Relaxed structures: R-3c Al2O3(0001) on P-3m1 SnS2(0001)

4 cells of Al2O3(0001) on 7 of SnS2(0001), with [11-20] along [5-4-10]; the film is strained by +2.1% and +2.1% in the plane and −0.9% along its normal. The learned potential PET-MAD placed the film on the substrate, for up to three pairs of terminations. DFT then relaxed up to 6 Å on each side of the interface, with the rest of the substrate held and the rest of the film rigid, and the same atoms of each slab alone.

The strained slab of R-3c Al2O3(0001) alone (64 Al and 96 O atoms), relaxed in r2SCAN+rVV10:
160
Lattice="-1.832 9.5192 0 -7.3279 -6.3461 0 0 0 28.8" pbc="T T F"
Al -7.311 -2.095 6.818
Al -3.647 1.078 6.818
Al -8.227 2.665 6.818
Al -4.563 5.838 6.818
O -6.756 -5.193 6.909
O -5.692 -2.613 6.909
O -3.092 -2.02 6.909
O -7.672 -0.433 6.909
O -4.905 -0.065 6.909
O -2.028 0.56 6.909
O -6.608 2.147 6.909
O -4.008 2.74 6.909
O -1.241 3.108 6.909
O -5.821 4.695 6.909
O -2.944 5.32 6.909
O -2.157 7.868 6.909
Al -5.479 -4.21 7.749
Al -1.815 -1.037 7.749
Al -6.395 0.549 7.749
Al -2.731 3.722 7.749
Al -4.563 -1.566 8.024
Al -0.899 1.607 8.024
Al -5.479 3.194 8.024
Al -1.815 6.367 8.024
O -6.897 -3.71 9.028
O -4.337 -3.232 9.028
O -6.119 -0.929 9.027
O -3.233 -0.537 9.028
O -0.673 -0.059 9.028
O -7.812 1.05 9.027
O -5.253 1.528 9.028
O -2.455 2.244 9.028
O -7.035 3.831 9.028
O -4.149 4.223 9.028
O -1.589 4.7 9.028
O -3.371 7.004 9.028
Al -7.311 -2.095 9.901
Al -3.647 1.078 9.901
Al -8.227 2.665 9.901
Al -4.563 5.838 9.901
Al -5.479 -4.21 10.357
Al -1.815 -1.037 10.357
Al -6.395 0.549 10.357
Al -2.731 3.722 10.357
O -6.674 -5.403 11.192
O -5.913 -2.579 11.192
O -3.01 -2.23 11.192
O -7.59 -0.643 11.192
O -4.765 0.11 11.191
O -2.249 0.594 11.192
O -6.828 2.181 11.192
O -3.926 2.53 11.192
O -1.101 3.283 11.191
O -5.681 4.87 11.191
O -3.165 5.354 11.192
O -2.017 8.043 11.191
Al -4.562 -1.566 12.009
Al -0.898 1.607 12.009
Al -5.478 3.193 12.009
Al -1.814 6.367 12.009
Al -7.311 -2.095 12.515
Al -3.647 1.078 12.515
Al -8.226 2.664 12.515
Al -4.563 5.837 12.515
O -7.108 -3.771 13.332
O -4.283 -3.019 13.332
O -5.96 -1.082 13.331
O -3.445 -0.598 13.332
O -0.619 0.154 13.332
O -8.024 0.988 13.332
O -5.199 1.74 13.332
O -2.296 2.091 13.331
O -6.876 3.678 13.331
O -4.361 4.161 13.332
O -1.535 4.913 13.332
O -3.212 6.851 13.331
Al -5.479 -4.211 14.149
Al -1.815 -1.038 14.149
Al -6.395 0.548 14.149
Al -2.731 3.721 14.149
Al -4.563 -1.566 14.654
Al -0.899 1.607 14.654
Al -5.479 3.193 14.654
Al -1.815 6.366 14.654
O -6.597 -5.179 15.471
O -5.758 -2.758 15.471
O -2.933 -2.006 15.471
O -7.513 -0.419 15.471
O -4.997 0.066 15.471
O -2.094 0.415 15.471
O -6.674 2.001 15.471
O -3.849 2.754 15.471
O -1.333 3.239 15.471
O -5.913 4.825 15.471
O -3.01 5.174 15.471
O -2.249 7.998 15.471
Al -7.31 -2.095 16.288
Al -3.646 1.078 16.288
Al -8.226 2.665 16.288
Al -4.562 5.838 16.288
Al -5.479 -4.211 16.794
Al -1.815 -1.038 16.794
Al -6.394 0.549 16.794
Al -2.731 3.722 16.794
O -7.031 -3.548 17.611
O -4.128 -3.197 17.61
O -6.193 -1.127 17.611
O -3.367 -0.375 17.611
O -0.464 -0.024 17.61
O -7.947 1.211 17.611
O -5.044 1.562 17.61
O -2.529 2.046 17.611
O -7.108 3.632 17.611
O -4.283 4.384 17.611
O -1.38 4.735 17.61
O -3.445 6.806 17.611
Al -4.562 -1.567 18.439
Al -0.899 1.606 18.439
Al -5.479 3.193 18.439
Al -1.815 6.366 18.439
Al -7.311 -2.096 18.906
Al -3.647 1.077 18.906
Al -8.227 2.664 18.906
Al -4.563 5.837 18.906
O -6.808 -5.239 19.772
O -5.704 -2.545 19.771
O -3.144 -2.066 19.772
O -7.724 -0.48 19.772
O -4.839 -0.088 19.773
O -2.04 0.628 19.771
O -6.62 2.214 19.771
O -4.06 2.693 19.772
O -1.175 3.085 19.773
O -5.755 4.671 19.773
O -2.956 5.388 19.771
O -2.091 7.844 19.773
Al -5.478 -4.21 20.767
Al -1.814 -1.037 20.767
Al -6.394 0.55 20.767
Al -2.73 3.723 20.767
Al -4.562 -1.566 21.042
Al -0.898 1.607 21.042
Al -5.478 3.193 21.042
Al -1.814 6.366 21.042
O -6.95 -3.754 21.889
O -4.348 -3.164 21.891
O -6.053 -0.954 21.89
O -3.286 -0.581 21.889
O -0.684 0.009 21.891
O -7.866 1.005 21.889
O -5.264 1.595 21.891
O -2.389 2.22 21.89
O -6.969 3.806 21.89
O -4.202 4.178 21.889
O -1.6 4.768 21.891
O -3.305 6.979 21.89
Al -7.31 -2.095 22.04
Al -3.647 1.078 22.04
Al -8.226 2.665 22.04
Al -4.562 5.838 22.04
